Relaxed point defects in InBO3 (R-3c)

Each is one defect in a periodic cell, named by the atoms that it adds and removes. Nearby atoms may have rearranged, and its site needn't be the most stable one. Unless it was free, the lattice is the bulk crystal's, which may come from another functional.

One interstitial H atom (B8HIn8O24), relaxed in r2SCAN with the lattice free:
41
Lattice="4.8583 2.8175 -5.1913 0.0323 5.6417 5.2246 4.9161 -2.8135 5.2465" pbc="T T T"
In 2.577 1.437 -2.561
In 7.246 1.437 -2.609
O 4.253 1.673 -1.284
B 4.929 2.874 -1.281
O 6.301 2.864 -1.282
O 4.224 4.05 -1.295
In 4.901 0.066 -0.022
In 2.49 4.239 -0.002
O 3.169 0.222 1.306
O 8.045 0.218 1.313
O 1.096 1.414 1.281
B 2.478 1.423 1.3
O 5.973 1.41 1.345
B 7.355 1.419 1.326
O 3.169 2.615 1.307
O 8.053 2.606 1.309
O 5.594 4.461 1.319
O 3.518 5.649 1.309
B 4.899 5.65 1.303
O 5.575 6.852 1.308
In 0.042 2.815 2.588
In 4.927 2.852 2.634
O 4.302 -1.146 3.746
O 6.337 0.048 3.933
B 4.962 0.079 3.92
O 1.8 3.064 3.903
B 2.492 4.254 3.915
O 3.876 4.258 3.946
O 8.761 4.263 3.918
O 1.81 5.458 3.895
O 4.257 1.246 3.965
O 6.665 3.087 4.012
B 7.382 4.263 3.956
O 6.696 5.467 3.957
In 2.473 1.428 5.211
O 5.621 1.612 6.494
O 3.524 2.796 6.537
B 4.871 2.723 6.555
O 5.534 4.001 6.769
H 5.026 4.309 7.606
In 4.97 2.85 10.429
